Relaxed crystal structures

CuIn5Te8 (C2), relaxed in r2SCAN:
{"group": "C2", "cell": {"a": 8.841, "b": 12.524, "c": 8.838, "beta": 90.07}, "sites": [["Cu", "2a", 0, 0, 0], ["In", "2a", 0, 0.4885, 0], ["In", "2b", 0, 0.0088, 0.5], ["In", "2b", 0, 0.4984, 0.5], ["In", "4c", 0.2383, 0.2489, 0.7587], ["Te", "4c", 0.0206, 0.6357, 0.7524], ["Te", "4c", 0.0239, 0.1258, 0.2322], ["Te", "4c", 0.2311, 0.8729, 0.9803], ["Te", "4c", 0.2478, 0.8618, 0.5234]]}

AgIn2SbTe2 (Cm), relaxed in r2SCAN:
{"group": "Cm", "cell": {"a": 15.28, "b": 4.611, "c": 6.529, "beta": 115.43}, "sites": [["Ag", "2a", 0, 0, 0], ["In", "2a", 0.328, 0, 0.2978], ["In", "2a", 0.6653, 0, 0.6646], ["Sb", "2a", 0.1564, 0, 0.9], ["Te", "2a", 0.4995, 0, 0.2385], ["Te", "2a", 0.8346, 0, 0.5741]]}
